Relaxed crystal structures

CuSbTe (C2/m), relaxed in optB86b-vdW:
{"group": "C2/m", "cell": {"a": 11.42, "b": 4.278, "c": 6.98, "beta": 103.29}, "sites": [["Cu", "4i", 0.187, 0, 0.4722], ["Sb", "4i", 0.1998, 0, 0.8646], ["Te", "4i", 0.4132, 0, 0.7038]]}

Pd2AuTe6 (P-31m), relaxed in optB86b-vdW:
{"group": "P-31m", "cell": {"a": 7.136, "c": 5.139}, "sites": [["Au", "1a", 0, 0, 0], ["Pd", "2c", "1/3", "2/3", 0], ["Te", "6k", 0.3449, 0, 0.2739]]}

TiTe5 (Cmcm), relaxed in optB86b-vdW:
{"group": "Cmcm", "cell": {"a": 3.874, "b": 14.21, "c": 13.692}, "sites": [["Ti", "4c", 0, 0.1892, 0.25], ["Te", "4c", 0, 0.8398, 0.25], ["Te", "8f", 0, 0.2939, 0.0686], ["Te", "8f", 0, 0.4226, 0.6493]]}

TiTe3 (P21/m), relaxed in optB86b-vdW:
{"group": "P2_1/m", "cell": {"a": 5.906, "b": 3.712, "c": 9.892, "beta": 97.96}, "sites": [["Ti", "2e", 0.2127, 0.25, 0.3308], ["Te", "2e", 0.0675, 0.25, 0.8288], ["Te", "2e", 0.5881, 0.25, 0.8348], ["Te", "2e", 0.7363, 0.25, 0.4497]]}
